Relaxed surfaces of MoSSe (P3m1)

Miller indices refer to the conventional cell with roughly a = 3.2 Å, c = 19.0 Å. A slab's termination, or an adsorbate's site, needn't be the most stable one. Unless it was free, the lattice is the bulk crystal's, which may come from another functional.

A (0001) slab (3 Mo, 3 S and 3 Se atoms), relaxed in r2SCAN+rVV10 with the first 3 atoms held:
9
Lattice="3.2404 0 0 -1.6202 2.8062 0 0 0 30.3925" pbc="T T F"
S 0 1.871 13.545
Mo 0 0 15.065
Se 0 1.871 16.756
Se 1.62 0.935 7.283
Mo 0 1.871 8.972
S 1.62 0.935 10.494
S 0 0 19.903
Mo 1.62 0.935 21.425
Se 0 0 23.115

A (11-20) slab (24 Mo, 24 S and 24 Se atoms), relaxed in r2SCAN+rVV10:
72
Lattice="5.6125 0 0 0 19.09 0 0 0 25.9213" pbc="T T F"
Se 1.832 1.607 7.082
Se 0.024 7.926 7.062
Se 3.699 11.46 7.069
S 5.605 4.741 7.315
S 3.7 14.645 7.325
S 1.79 17.517 7.33
Mo 3.924 6.221 7.544
Mo 2.008 13.173 7.56
Mo 0.11 19.001 7.558
Mo 2.848 0.014 8.831
Se 4.634 1.761 8.849
Mo 1.034 6.335 8.812
Se 2.821 8.08 8.821
Se 0.904 11.303 8.816
Mo 4.734 13.041 8.821
S 2.794 4.767 9.009
S 0.876 14.622 9.036
S 4.608 17.536 9.027
Se 1.854 1.717 10.447
Se 0.036 8.041 10.429
Se 3.736 11.334 10.431
Mo 5.542 0.067 10.535
S 0.025 4.923 10.533
Mo 3.72 6.394 10.521
Mo 1.808 12.98 10.526
S 3.727 14.453 10.542
S 1.845 17.683 10.543
Se 4.658 1.798 12.146
Se 2.836 8.122 12.137
Se 0.924 11.25 12.137
Mo 2.79 0.101 12.16
S 2.819 4.906 12.178
Mo 0.964 6.431 12.157
Mo 4.668 12.941 12.159
S 0.91 14.471 12.184
S 4.645 17.662 12.183
S 0.012 4.906 13.743
S 3.716 14.471 13.737
S 1.839 17.662 13.738
Mo 5.596 0.101 13.762
Se 1.852 1.798 13.775
Mo 3.77 6.431 13.764
Se 0.03 8.122 13.784
Se 3.73 11.25 13.784
Mo 1.861 12.941 13.763
Mo 2.736 0.067 15.386
S 2.831 4.923 15.389
Mo 0.914 6.394 15.4
Mo 4.614 12.98 15.395
S 0.92 14.453 15.38
S 4.651 17.683 15.379
Se 4.66 1.717 15.474
Se 2.842 8.041 15.492
Se 0.93 11.334 15.491
S 5.6 4.767 16.912
S 3.682 14.622 16.886
S 1.801 17.536 16.894
Mo 0.041 0.014 17.09
Se 1.827 1.761 17.073
Mo 3.84 6.335 17.109
Se 0.015 8.08 17.1
Se 3.71 11.303 17.106
Mo 1.928 13.041 17.1
Mo 1.117 6.221 18.377
Mo 4.814 13.173 18.362
Mo 2.916 19.001 18.363
S 2.798 4.741 18.606
S 0.894 14.645 18.597
S 4.596 17.517 18.591
Se 4.639 1.607 18.84
Se 2.831 7.926 18.86
Se 0.893 11.46 18.852

A (10-14) slab (30 Mo, 30 S and 30 Se atoms), relaxed in r2SCAN+rVV10 with the first 36 atoms held:
90
Lattice="6.4807 0 0 0 22.1457 0 0 0 26.7387" pbc="T T F"
Se 0 4.1 12.128
Se 3.24 4.1 12.128
Se 0 18.878 12.137
Se 3.24 18.878 12.137
S 0 11.59 12.192
S 3.24 11.59 12.192
Mo 0 1.693 12.884
Mo 3.24 1.693 12.884
S 1.62 14.688 12.928
S 4.861 14.688 12.928
Mo 0 16.472 12.892
Mo 3.24 16.472 12.892
S 1.62 22.054 12.919
S 4.861 22.054 12.919
Se 1.62 7.399 12.983
Se 4.861 7.399 12.983
Mo 0 9.329 13.033
Mo 3.24 9.329 13.033
Se 1.62 2.677 14.547
Se 4.861 2.677 14.547
S 1.62 10.167 14.611
S 4.861 10.167 14.611
Se 1.62 17.456 14.556
Se 4.861 17.456 14.556
Mo 1.62 0.271 15.303
Mo 4.861 0.271 15.303
S 0 13.265 15.347
S 3.24 13.265 15.347
Mo 1.62 15.05 15.311
Mo 4.861 15.05 15.311
S 0 20.632 15.338
S 3.24 20.632 15.338
Se 0 5.977 15.402
Se 3.24 5.977 15.402
Mo 1.62 7.906 15.452
Mo 4.861 7.906 15.452
Se 4.861 5.338 6.287
Se 4.86 20.148 6.314
S 4.861 13.353 6.786
S 1.62 2.723 8.017
Mo 3.447 4.334 8.042
Mo 6.274 4.334 8.042
Se 1.62 10.58 8.011
S 1.62 17.52 8.021
Se 4.861 10.278 8.13
Mo 3.45 19.13 8.061
Mo 6.271 19.13 8.061
S 4.861 2.459 8.168
S 4.86 17.25 8.171
Mo 3.468 12.308 8.343
Mo 6.254 12.308 8.343
Se 1.62 5.475 9.4
Se 1.62 20.267 9.421
Se 4.861 5.494 9.7
S 1.62 13.11 9.726
Se 4.86 20.29 9.724
S 4.861 13.094 10.053
Mo 1.62 3.107 10.447
S 0.021 1.321 10.526
S 3.219 1.321 10.526
Mo 4.861 3.084 10.478
Se 0.028 8.862 10.537
Se 3.212 8.862 10.538
S 0.02 16.111 10.531
S 3.22 16.111 10.531
Mo 1.62 17.891 10.458
Mo 4.861 17.876 10.48
Mo 1.62 10.815 10.599
Mo 4.861 10.773 10.616
Se 0.009 1.197 17.032
Se 3.231 1.198 17.031
S 0.011 8.751 17.028
S 3.23 8.753 17.027
Se 0.02 16.004 17.014
Se 3.237 15.959 17.061
S 4.863 11.859 17.666
Mo 3.291 13.531 17.668
Mo 0.003 13.607 17.685
S 4.859 19.206 17.662
Mo 3.28 20.932 17.678
Mo 6.439 20.931 17.678
Se 4.861 4.564 17.844
Mo 3.284 6.521 17.835
Mo 6.437 6.52 17.835
S 1.634 12.641 18.983
S 1.619 20.194 19.074
Se 1.621 5.451 19.242
S 4.86 7.364 19.338
Se 4.909 14.494 19.381
Se 4.859 21.866 19.382

A (10-14) slab (30 Mo, 30 S and 30 Se atoms), relaxed in r2SCAN+rVV10 with the first 36 atoms held:
90
Lattice="6.4807 0 0 0 22.1457 0 0 0 26.7387" pbc="T T F"
Se 0 4.1 12.128
Se 3.24 4.1 12.128
Se 0 18.878 12.137
Se 3.24 18.878 12.137
S 0 11.59 12.192
S 3.24 11.59 12.192
Mo 0 1.693 12.884
Mo 3.24 1.693 12.884
S 1.62 14.688 12.928
S 4.861 14.688 12.928
Mo 0 16.472 12.892
Mo 3.24 16.472 12.892
S 1.62 22.054 12.919
S 4.861 22.054 12.919
Se 1.62 7.399 12.983
Se 4.861 7.399 12.983
Mo 0 9.329 13.033
Mo 3.24 9.329 13.033
Se 1.62 2.677 14.547
Se 4.861 2.677 14.547
S 1.62 10.167 14.611
S 4.861 10.167 14.611
Se 1.62 17.456 14.556
Se 4.861 17.456 14.556
Mo 1.62 0.271 15.303
Mo 4.861 0.271 15.303
S 0 13.265 15.347
S 3.24 13.265 15.347
Mo 1.62 15.05 15.311
Mo 4.861 15.05 15.311
S 0 20.632 15.338
S 3.24 20.632 15.338
Se 0 5.977 15.402
Se 3.24 5.977 15.402
Mo 1.62 7.906 15.452
Mo 4.861 7.906 15.452
Se 4.861 5.342 6.289
Se 4.861 20.152 6.315
S 4.861 13.356 6.789
S 1.62 2.725 8.015
Mo 3.448 4.335 8.042
Mo 6.273 4.335 8.042
Se 1.62 10.58 8.01
S 1.62 17.523 8.019
Se 4.861 10.278 8.129
Mo 3.45 19.133 8.061
Mo 6.271 19.133 8.061
S 4.861 2.458 8.166
S 4.86 17.253 8.169
Mo 3.468 12.309 8.343
Mo 6.254 12.309 8.343
Se 1.62 5.477 9.399
Se 1.62 20.27 9.421
Se 4.861 5.497 9.701
S 1.62 13.111 9.726
Se 4.86 20.292 9.725
S 4.861 13.099 10.053
Mo 1.62 3.107 10.447
S 0.022 1.322 10.526
S 3.219 1.322 10.526
Mo 4.861 3.087 10.474
Se 0.028 8.864 10.538
Se 3.212 8.864 10.538
S 0.02 16.113 10.531
S 3.22 16.113 10.531
Mo 1.62 17.893 10.457
Mo 4.861 17.879 10.477
Mo 1.62 10.816 10.6
Mo 4.861 10.777 10.613
Se 0.011 1.19 17.034
Se 3.229 1.191 17.033
S 0.011 8.745 17.03
S 3.23 8.746 17.029
Se 0.016 15.993 17.022
Se 3.236 15.961 17.055
S 4.86 19.195 17.637
S 4.863 11.848 17.659
Mo 3.293 13.536 17.676
Mo 6.465 13.59 17.69
Mo 3.267 20.916 17.673
Mo 6.453 20.915 17.673
Se 4.861 4.552 17.838
Mo 3.289 6.511 17.838
Mo 6.433 6.51 17.838
S 1.62 19.894 18.906
S 1.631 12.691 19.012
Se 1.621 5.368 19.178
S 4.86 7.351 19.345
Se 4.896 14.495 19.388
Se 4.859 21.823 19.381
